Relaxed point defects in TlInS2 (P212121)

Each is one defect in a periodic cell, named by the atoms that it adds and removes. Nearby atoms may have rearranged, and its site needn't be the most stable one. Unless it was free, the lattice is the bulk crystal's, which may come from another functional.

Cd in place of one In atom (CdIn11S24Tl12, charge -1), relaxed in r2SCAN+rVV10:
48
Lattice="-7.0891 7.1447 0 -7.0891 0 -8.5451 -7.0891 -7.1447 8.5451" pbc="T T T"
S -9.365 0.258 -6.597
S -11.962 3.813 -6.248
In -10.412 -1.565 -5.311
In -10.421 5.539 -5.313
Tl -13.989 1.402 -5.068
Tl -6.891 1.46 -5.062
S -8.454 4.118 -4.955
S -15.476 4.183 -4.942
S -11.931 -0.614 -3.622
S -4.846 -0.614 -3.638
Tl -17.556 2.135 -3.486
Tl -10.419 2.158 -3.498
In -6.879 -2 -3.258
S -15.429 -0.218 -2.351
S -8.349 -0.232 -2.327
S -12.909 -3.799 -1.92
S -5.789 3.309 -1.863
S -12.909 3.352 -1.941
In -14.38 1.571 -1.032
In -7.263 1.558 -1.016
Tl -17.943 -1.402 -0.83
Tl -10.804 -1.422 -0.77
Tl -3.638 -1.383 -0.829
S -9.339 -4.186 -0.669
S -9.337 2.941 -0.671
S -12.868 0.598 0.641
S -12.894 -6.522 0.654
S -5.778 0.549 0.68
Tl -7.243 4.981 0.702
Tl -7.255 -2.193 0.799
Tl -14.371 -2.186 0.857
In -10.843 -5.148 1.031
In -10.838 1.994 1.026
In -3.782 2.014 1.017
S -16.458 0.222 1.938
S -9.351 0.218 1.925
S -11.867 -3.313 2.308
S -4.806 -3.339 2.323
In -10.404 -1.55 3.307
Tl -14.002 1.314 3.546
S -8.387 -2.987 3.636
S -11.897 -0.584 4.957
Tl -10.475 -4.981 5.115
Cd -13.995 -2.041 5.316
In -6.872 -2.013 5.308
S -15.477 -0.14 6.165
In -7.336 -5.564 7.517
S -9.345 -4.123 7.919

Cd in place of one In atom (CdIn11S24Tl12, charge +1), loosely relaxed in r2SCAN+rVV10:
48
Lattice="-7.0891 7.1447 0 -7.0891 0 -8.5451 -7.0891 -7.1447 8.5451" pbc="T T T"
S -9.361 0.103 -6.845
S -11.638 3.729 -6.063
In -10.402 -1.581 -5.354
In -10.608 5.824 -5.322
Tl -7.177 1.37 -5.172
Tl -13.996 1.42 -4.981
S -15.475 4.156 -5.015
S -5.142 -0.424 -3.747
S -11.851 -0.587 -3.634
Tl -17.509 2.171 -3.478
Tl -10.388 2.205 -3.447
In -6.977 -2.056 -3.255
S -8.439 -0.297 -2.298
S -15.382 -0.347 -2.174
S -12.935 3.272 -2.035
S -8.325 6.409 -1.979
S -12.886 -3.803 -1.919
S -5.652 3.029 -1.93
In -7.327 1.482 -1.017
In -14.431 1.59 -0.973
Tl -17.973 -1.426 -0.836
Tl -3.978 -1.524 -0.717
Tl -10.813 -1.364 -0.743
S -9.342 2.968 -0.68
S -9.385 -4.134 -0.649
Tl -14.377 -2.121 0.574
S -12.997 -6.488 0.66
S -12.926 0.654 0.738
Tl -7.081 4.774 0.666
Tl -7.294 -2.179 0.834
S -5.853 0.646 0.787
In -3.751 1.952 0.91
In -10.956 -5.089 1.003
In -10.843 2.022 1.04
S -16.512 0.251 1.761
S -9.298 0.278 1.876
S -4.845 -3.317 2.309
S -11.897 -3.178 2.359
In -10.285 -1.428 3.326
Tl -14.051 1.231 3.507
S -8.369 -2.961 3.638
Cd -13.212 -2.688 4.672
S -15.473 -1.491 4.66
S -11.839 -0.555 4.978
Tl -10.352 -5.121 5.098
In -6.795 -1.994 5.248
In -7.304 -5.627 7.361
S -9.316 -4.226 7.778
